Relaxed crystal structures

Hg5Te4Se (P3m1), relaxed in r2SCAN+rVV10:
{"group": "P3m1", "cell": {"a": 4.556, "c": 37.384}, "sites": [["Hg", "1a", 0, 0, 0], ["Hg", "1a", 0, 0, 0.1934], ["Hg", "1a", 0, 0, 0.3865], ["Hg", "1a", 0, 0, 0.5908], ["Hg", "1a", 0, 0, 0.7952], ["Hg", "1b", "1/3", "2/3", 0.0913], ["Hg", "1b", "1/3", "2/3", 0.2848], ["Hg", "1b", "1/3", "2/3", 0.4886], ["Hg", "1b", "1/3", "2/3", 0.693], ["Hg", "1b", "1/3", "2/3", 0.8974], ["Te", "1a", 0, 0, 0.1175], ["Te", "1a", 0, 0, 0.3111], ["Te", "1a", 0, 0, 0.5154], ["Te", "1a", 0, 0, 0.7197], ["Te", "1a", 0, 0, 0.9239], ["Te", "1b", "1/3", "2/3", 0.4132], ["Te", "1b", "1/3", "2/3", 0.6175], ["Te", "1b", "1/3", "2/3", 0.8218], ["Se", "1b", "1/3", "2/3", 0.0198], ["Se", "1b", "1/3", "2/3", 0.2133]]}
